Computed properties of LiCdF3 (Pm-3m)

LiCdF3 was modelled from CsCdF3 (Pm-3m; itself a randomly generated crystal) by replacing Cs by Li.

How was it computed?
The geometry is from PBE (VASP, 520 eV cutoff) under symmetry constraints. Single-point runs followed with G0W0@PBE (VASP). Values from the machine-learned potential SevenNet-0 follow a separate relaxation.

Computing times, on virtual CPUs of a shared server
Method | k-points | One run
PBE (VASP) | 6×6×6 | not given
r2SCAN (GPAW) | 6×6×6 | 93 s on 2 CPUs
HSE06@PBE (GPAW) | 4×4×4 | 66 s on 2 CPUs
G0W0@PBE (VASP) | 3×3×3 | not given
SevenNet-0 | n/a | under 1 s on 1 CPU
One run is the wall time to compute the 5-atom cell from scratch, at fixed geometry with those k-points, plus any analysis of its bands, orbitals and charges, which differs between methods.

A machine-learned potential finds that this structure, once disturbed, distorts and gains at least 303 meV per atom. The G0W0@PBE k-mesh misses a band edge, which was reached by a step of 0.55 eV along the PBE bands.

Where are the atoms?
The crystal is cubic (Pm-3m). Its primitive cell in extended XYZ format, in Å:
5
Lattice="4.4162 0 0 0 4.4162 0 0 0 4.4162" pbc="T T T"
F 2.208 0 2.208
F 2.208 2.208 0
F 0 2.208 2.208
Cd 2.208 2.208 2.208
Li 0 0 0

What does the calculation predict?
Property | PBE | G0W0@PBE | SevenNet-0
Band gap (eV) | 2.57 | 5.43 | n/a
Formation energy (eV/atom) | −2.114 | n/a | −2.110
Volume per atom (Å³) | 17.23 | n/a | 17.20
Bulk modulus (GPa) | 57 | n/a | 58
Harmonic-mean electron mass (m_e) | 0.499 | n/a | n/a

In PBE the gap is indirect; the valence edge is mainly F p and Cd d. Local-orbital LDA in the program SIESTA disagrees on the volume per atom, giving 15.36 Å³. LDA in the program GPAW disagrees on the volume per atom, giving 15.57 Å³.

What is known of its stability?
At 0 K, PBE finds it unstable, with imaginary vibration at the zone centre (down to 226i cm⁻¹).